Relaxed point defects in AgGeSiP3 (Cm)

Each is one defect in a periodic cell, named by the atoms that it adds and removes. Nearby atoms may have rearranged, and its site needn't be the most stable one. Unless it was free, the lattice is the bulk crystal's, which may come from another functional.

P in place of one Ge atom (Ag9Ge8P28Si9, charge +1), relaxed in r2SCAN:
54
Lattice="0 -11.2603 0 10.2999 0 5.0329 -8.8146 -5.6301 5.0558" pbc="T T T"
P -0.652 -1.831 1.45
P -0.64 -9.345 1.454
P -0.642 -5.583 1.463
Ge -2.919 -9.414 1.691
P -3.653 -11.295 2.916
P 2.728 -9.501 2.863
P -3.644 -7.536 2.91
P 2.732 -5.683 2.895
P -3.663 -3.783 2.882
P 2.704 -1.867 2.868
Si 0.469 -9.472 3.326
Si 0.497 -5.694 3.319
Si 0.463 -1.919 3.32
Si 6.789 -0.022 3.351
P -6.37 -13.205 4.599
P -0.018 -11.336 4.596
P -6.383 -9.468 4.592
P 6.354 -9.405 4.598
P 0.006 -7.583 4.573
P 6.359 -5.671 4.572
P 0.006 -3.822 4.568
P 6.334 -1.929 4.569
P -6.358 -5.71 4.661
Ag -2.447 -14.917 4.971
Ag 3.878 -13.019 4.987
Ag -2.462 -11.156 5.031
Ag 3.884 -9.269 5.004
Ag -2.465 -7.326 5.049
Ag 3.909 -5.5 5.004
P -3.04 -13.112 6.5
P 3.282 -11.203 6.512
P -3.071 -9.307 6.502
P 3.279 -7.426 6.531
P -3.265 -5.529 6.532
P 3.276 -3.71 6.535
Ge -5.326 -13.192 6.705
Ge 0.998 -11.282 6.725
Ge -5.359 -9.411 6.708
Ge 0.987 -7.528 6.716
P -5.398 -5.661 6.718
Ge 7.375 -5.654 6.696
Ge 0.985 -3.767 6.715
Ge 7.366 -1.889 6.694
P 0.21 -5.651 7.927
P 0.28 -13.161 7.961
P 0.27 -9.406 7.951
Si -1.945 -13.162 8.389
Si 4.418 -11.318 8.371
Si -1.956 -9.416 8.376
Si 4.431 -7.59 8.389
Si 4.422 -3.793 8.392
Ag 1.465 -16.789 10.021
Ag 1.471 -9.282 10.049
Ag 1.485 -13.032 10.061

Ag in place of one P atom (Ag10Ge9P26Si9, charge +2), loosely relaxed in r2SCAN:
54
Lattice="0 -11.2603 0 10.2999 0 5.0329 -8.8146 -5.6301 5.0558" pbc="T T T"
Ag 0.238 -11.308 0.409
P -0.712 -9.323 1.356
P -0.709 -2.021 1.401
P -0.656 -5.643 1.453
P 2.657 -9.376 2.795
P 2.693 -1.877 2.828
P -3.678 -11.257 2.875
P -3.641 -7.496 2.917
P 2.72 -5.624 2.878
P -3.649 -3.765 2.918
Si 0.435 -9.354 3.242
Si 0.493 -5.645 3.322
Si 0.457 -1.893 3.278
Si 6.748 -11.201 3.462
P -6.411 -13.143 4.538
P -0.052 -11.263 4.478
P -6.404 -9.407 4.539
P 0.021 -7.528 4.539
P -6.38 -5.662 4.486
P 6.343 -5.638 4.545
P 6.225 -9.307 4.603
P -0.01 -3.771 4.556
P 6.28 -1.914 4.569
Ag 3.78 -9.416 4.914
Ag -2.458 -15.015 5.045
Ag 3.854 -13.108 4.981
Ag -2.493 -11.226 4.996
Ag -2.431 -7.454 5.025
Ag 3.886 -5.634 5.047
P 3.284 -7.616 6.428
P 3.261 -3.738 6.439
P -3.104 -13.15 6.468
P 3.233 -11.273 6.45
P -3.1 -9.387 6.465
P -3.067 -5.66 6.548
Ge 0.925 -11.235 6.625
Ge -5.385 -5.618 6.649
Ge 0.97 -14.936 6.693
Ge -5.401 -13.116 6.67
Ge -5.397 -9.39 6.671
Ge 7.305 -9.359 6.676
Ge 0.986 -7.497 6.689
Ge 7.35 -5.632 6.677
Ge 7.3 -1.889 6.685
P 0.251 -13.092 7.878
P 0.253 -9.403 7.855
Ag 0.312 -5.604 8.156
Si 4.397 -11.267 8.331
Si -1.959 -9.401 8.344
Si 4.429 -7.554 8.296
Si 4.422 -3.74 8.331
Si -1.973 -13.13 8.356
Ag 1.432 -13.028 9.985
Ag 1.436 -9.434 9.963

Ag in place of one P atom (Ag10Ge9P26Si9, charge -2), loosely relaxed in r2SCAN:
54
Lattice="0 -11.2603 0 10.2999 0 5.0329 -8.8146 -5.6301 5.0558" pbc="T T T"
Ag -0.14 -10.887 0.19
P -0.662 -1.765 1.447
P -0.63 -5.541 1.476
P -0.888 -9.144 1.659
Ge 3.329 -7.623 1.653
Ge -2.917 -5.687 1.783
P -3.744 -3.721 2.729
P 2.538 -9.487 2.83
P 2.694 -1.903 2.805
P -3.696 -11.23 2.875
P 2.725 -5.722 2.905
Si 0.491 -5.727 3.342
Si 0.489 -1.929 3.303
Si 0.359 -9.37 3.392
Si -5.815 -7.471 3.386
P -3.558 -7.286 3.418
P 6.504 -9.78 4.401
P 6.418 -1.984 4.432
P -6.427 -13.202 4.543
P -6.593 -5.641 4.49
Ag -2.336 -14.676 4.622
P -0.03 -11.367 4.597
P -6.358 -9.425 4.575
P 6.422 -5.855 4.602
P 0.049 -3.851 4.561
P -0.038 -7.541 4.686
Ag 4.013 -9.43 4.779
Ag 3.955 -13.016 4.899
Ag -2.51 -11.307 5.012
Ag 3.951 -5.62 5.03
Ag -2.557 -7.042 5.739
P 3.5 -7.663 6.446
P 3.29 -3.707 6.41
P -3.152 -13.283 6.513
P 3.274 -11.256 6.484
P -3.063 -9.419 6.514
Ge -5.409 -5.678 6.525
Ge 7.324 -13.047 6.608
Ge 1.004 -11.376 6.703
Ge -5.383 -9.465 6.719
Ge 1.203 -7.583 6.716
Ge 1.032 -3.877 6.716
Ge 7.069 -9.114 6.765
Ag -3.246 -15.794 6.889
P 0.26 -13.27 7.925
P 0.322 -9.488 7.926
Si -1.73 -6.002 7.994
P 0.498 -5.769 8.028
Si 4.407 -11.317 8.346
Si 4.358 -3.816 8.31
Si -1.959 -13.419 8.4
Si -1.913 -9.575 8.406
Ag 1.433 -13.06 10.059
Ag 1.49 -9.222 10.056

Ag in place of one P atom (Ag10Ge9P26Si9, charge -4), loosely relaxed in r2SCAN:
54
Lattice="0 -11.2603 0 10.2999 0 5.0329 -8.8146 -5.6301 5.0558" pbc="T T T"
Ag 0.393 -11.28 1.042
P -0.782 -9.224 1.464
P -0.692 -5.62 1.483
P -0.746 -2.074 1.571
Ge 3.351 -3.759 1.66
P 2.614 -9.537 2.667
P 2.619 -1.84 2.773
P -3.747 -11.288 2.89
P 2.656 -5.683 2.877
P -3.737 -7.481 2.991
P -3.719 -3.846 3.014
Si 0.44 -9.406 3.263
Si 0.43 -5.692 3.367
Si 0.463 -1.99 3.383
P -6.806 -5.701 4.252
P -6.414 -13.226 4.523
P -0.059 -11.304 4.517
P 6.344 -9.517 4.516
P -6.426 -9.429 4.527
P 6.355 -5.736 4.542
P 0.021 -7.57 4.601
P 6.374 -1.944 4.612
Ag 3.875 -9.485 4.734
P 0.043 -3.84 4.664
Ag 3.919 -12.789 4.818
Ag -2.526 -11.057 5.002
Ag 3.882 -5.543 5.031
Ag -2.418 -14.908 5.078
Ag -2.451 -7.242 5.064
P 3.316 -7.662 6.26
P 3.4 -3.487 6.293
Ge -5.096 -5.744 6.43
P -3.154 -13.034 6.51
P 3.15 -11.165 6.512
P -3.17 -9.244 6.54
Ge -5.448 -13.205 6.693
Ge 0.859 -11.235 6.692
Ge 7.231 -9.347 6.696
Ge 1.032 -7.317 6.734
Ge 7.321 -5.668 6.713
P -2.629 -5.49 6.839
Ge 1.145 -3.867 6.754
Ge 7.271 -1.98 6.768
P 0.237 -13.177 7.809
P 0.202 -9.351 7.832
Si 4.286 -7.528 8.184
Si 4.309 -3.831 8.219
Si -1.958 -13.246 8.349
Si 4.32 -11.31 8.337
Si -1.98 -9.423 8.386
Si -1.395 -5.717 8.647
Ag 1.035 -5.578 8.575
Ag 1.418 -13.009 9.947
Ag 1.4 -9.375 9.954

Ag in place of one P atom (Ag10Ge9P26Si9, charge +1, atomic moments summing to 0.6 μB), loosely relaxed in r2SCAN:
54
Lattice="0 -11.2603 0 10.2999 0 5.0329 -8.8146 -5.6301 5.0558" pbc="T T T"
Ag 0.257 -11.303 0.405
P -0.714 -9.33 1.365
P -0.651 -5.628 1.44
P -0.713 -2 1.402
P 2.644 -9.385 2.79
P 2.684 -1.881 2.827
P -3.692 -11.257 2.866
P -3.636 -7.496 2.927
P 2.711 -5.635 2.876
P -3.646 -3.776 2.916
Si 0.425 -9.366 3.239
Si 0.481 -5.657 3.313
Si 0.448 -1.899 3.275
Si 6.775 -11.205 3.491
P -6.416 -13.147 4.54
P -0.056 -11.269 4.483
P -6.405 -9.405 4.538
P 0.029 -7.538 4.542
P -6.359 -5.667 4.494
P 6.349 -5.648 4.541
P 6.207 -9.314 4.613
P -0.004 -3.776 4.555
P 6.266 -1.929 4.579
Ag 3.764 -9.443 4.896
Ag -2.455 -14.989 5.038
Ag 3.85 -13.114 4.978
Ag -2.501 -11.196 4.985
Ag -2.422 -7.405 5.034
Ag 3.894 -5.643 5.034
P 3.312 -7.634 6.421
P 3.266 -3.754 6.442
P -3.109 -13.127 6.474
P 3.217 -11.291 6.457
P -3.107 -9.358 6.472
Ge 0.92 -11.229 6.634
P -3.051 -5.622 6.581
Ge 0.979 -14.946 6.694
Ge -5.402 -13.125 6.67
Ge -5.4 -9.394 6.674
Ge 7.304 -9.356 6.675
Ge 1.012 -7.468 6.679
Ge -5.364 -5.619 6.659
Ge 7.361 -5.642 6.674
Ge 7.296 -1.897 6.686
P 0.249 -9.386 7.842
P 0.243 -13.101 7.874
Ag 0.319 -5.603 8.16
Si 4.382 -11.271 8.327
Si -1.963 -9.397 8.343
Si 4.429 -7.555 8.285
Si 4.422 -3.745 8.33
Si -1.981 -13.149 8.358
Ag 1.432 -9.411 9.949
Ag 1.424 -13.039 9.982

Ag in place of one P atom (Ag10Ge9P26Si9, charge -3, atomic moments summing to 0.6 μB), loosely relaxed in r2SCAN:
54
Lattice="0 -11.2603 0 10.2999 0 5.0329 -8.8146 -5.6301 5.0558" pbc="T T T"
Ag 0.377 -11.23 0.989
P -0.781 -9.187 1.482
P -0.698 -5.6 1.481
P -0.723 -2.033 1.552
Ge 3.37 -3.759 1.667
Ge -3.014 -1.966 1.74
P 2.615 -9.531 2.669
P 2.641 -1.843 2.774
P -3.719 -11.271 2.898
P 2.654 -5.684 2.867
P -3.73 -7.466 3.005
P -3.736 -3.833 2.998
Si 0.445 -9.389 3.273
Si 0.429 -5.685 3.361
Si 0.482 -1.971 3.369
P -6.814 -5.66 4.225
P -6.431 -13.177 4.528
P -0.049 -11.295 4.515
P 6.347 -9.512 4.531
P -6.417 -9.395 4.541
P 6.351 -5.733 4.544
P 0.008 -7.56 4.599
P 0.005 -3.826 4.633
P 6.386 -1.954 4.621
Ag 3.872 -9.604 4.748
Ag 3.937 -12.895 4.841
Ag -2.511 -11.072 5.018
Ag 3.868 -5.616 5.043
Ag -2.446 -14.913 5.062
Ag -2.461 -7.226 5.089
P 3.33 -7.756 6.264
P 3.323 -3.568 6.28
Ge -5.081 -5.731 6.431
P -3.152 -13.044 6.507
P 3.182 -11.264 6.507
P -3.147 -9.245 6.539
Ge -5.446 -13.204 6.694
Ge 0.882 -11.227 6.677
Ge 7.237 -9.326 6.708
Ge 1.058 -7.355 6.703
Ge 7.315 -5.661 6.715
Ge 1.056 -3.833 6.737
P -2.649 -5.47 6.851
P 0.232 -13.158 7.823
P 0.232 -9.35 7.848
Si 4.298 -7.517 8.197
Si 4.29 -3.792 8.224
Si -1.972 -13.242 8.355
Si 4.354 -11.28 8.356
Si -1.965 -9.425 8.387
Ag 1.013 -5.6 8.521
Si -1.41 -5.708 8.652
Ag 1.404 -12.991 9.956
Ag 1.413 -9.366 9.973

Si in place of one Ag atom (Ag8Ge9P27Si10, charge +1), loosely relaxed in r2SCAN:
54
Lattice="0 -11.2603 0 10.2999 0 5.0329 -8.8146 -5.6301 5.0558" pbc="T T T"
Si -0.034 -11.32 0.389
P -0.694 -9.424 1.397
P -0.7 -1.871 1.388
P -0.682 -5.652 1.471
P -3.664 -11.314 2.861
P 2.741 -9.376 2.87
P -3.691 -7.513 2.934
P 2.718 -5.634 2.879
P -3.715 -3.816 2.942
P 2.746 -1.88 2.853
Si 0.536 -9.417 3.329
Si 0.493 -5.643 3.316
Si 0.539 -1.876 3.285
Si 6.839 -0.075 3.389
P 0.001 -11.292 4.547
P 6.325 -1.968 4.545
P -6.38 -13.199 4.567
P -6.381 -9.44 4.567
P 6.321 -9.448 4.552
P -0.015 -7.509 4.59
P 6.345 -5.705 4.563
P -6.49 -5.65 4.558
P 0.015 -3.78 4.559
Ag -2.417 -14.814 4.973
Ag 3.891 -13.011 4.974
Ag -2.451 -11.116 4.951
Ag 3.884 -9.259 4.996
Ag -2.461 -7.347 5.027
Ag 3.9 -5.496 4.994
P -3.08 -13.03 6.487
P 3.284 -11.2 6.482
P -3.085 -9.315 6.474
P 3.286 -7.437 6.5
P -3.034 -5.499 6.503
P 3.295 -3.673 6.494
Ge -5.36 -13.119 6.686
Ge 1.009 -11.302 6.691
Ge -5.363 -9.399 6.687
Ge 7.268 -9.407 6.688
Ge 7.312 -5.652 6.718
Ge -5.347 -5.619 6.688
Ge 7.296 -1.967 6.681
Ge 1.029 -7.565 6.783
Ge 1.047 -3.767 6.763
P 0.254 -13.167 7.94
P 0.255 -9.46 7.941
P 0.337 -5.694 8.216
Si -1.98 -13.185 8.359
Si 4.411 -11.312 8.352
Si -1.985 -9.451 8.353
Si 4.399 -7.536 8.369
Si 4.419 -3.82 8.363
Ag 1.468 -9.38 10.049
Ag 1.463 -13.115 10.052

Ge in place of one Ag atom (Ag8Ge10P27Si9, charge +1), relaxed in r2SCAN:
54
Lattice="0 -11.2603 0 10.2999 0 5.0329 -8.8146 -5.6301 5.0558" pbc="T T T"
Ge 0.061 -0.12 0.184
P -0.688 -9.418 1.412
P -0.662 -5.638 1.462
P -0.761 -1.93 1.491
P -3.687 -11.287 2.906
P 2.725 -9.387 2.872
P -3.647 -7.54 2.902
P 2.714 -5.628 2.883
P -3.691 -3.798 2.946
P 2.706 -1.877 2.853
Si 0.508 -9.433 3.324
Si 0.491 -5.648 3.311
Si 0.492 -1.901 3.342
Si 6.818 -0.061 3.361
P -6.177 -5.633 4.522
P -6.402 -13.181 4.582
P -0.019 -11.296 4.577
P -6.391 -9.41 4.58
P 6.325 -9.441 4.558
P 0.004 -7.533 4.569
P 6.345 -5.687 4.575
P -0.012 -3.794 4.577
P 6.328 -1.953 4.572
Ag -2.447 -14.879 5.024
Ag 3.873 -13.017 4.971
Ag -2.468 -11.129 4.992
Ag 3.882 -9.265 4.998
Ag -2.438 -7.394 5.002
Ag 3.901 -5.486 4.989
P -3.099 -13.058 6.502
P 3.272 -11.204 6.492
P -3.087 -9.314 6.502
P 3.294 -7.432 6.496
P -3.045 -5.572 6.512
P 3.272 -3.685 6.503
Ge 1.008 -15.013 6.741
Ge -5.379 -13.123 6.699
Ge 0.997 -11.285 6.712
Ge -5.368 -9.389 6.698
Ge 7.308 -9.432 6.681
Ge 1.023 -7.55 6.738
Ge -5.318 -5.619 6.709
Ge 7.339 -5.649 6.713
Ge 7.273 -1.923 6.724
P 0.244 -13.159 7.944
P 0.26 -9.423 7.943
P 0.243 -5.656 8.025
Si 4.443 -7.54 8.344
Si -1.988 -13.172 8.37
Si 4.385 -11.29 8.368
Si -1.978 -9.433 8.373
Si 4.424 -3.775 8.355
Ag 1.448 -13.111 10.049
Ag 1.461 -9.343 10.053
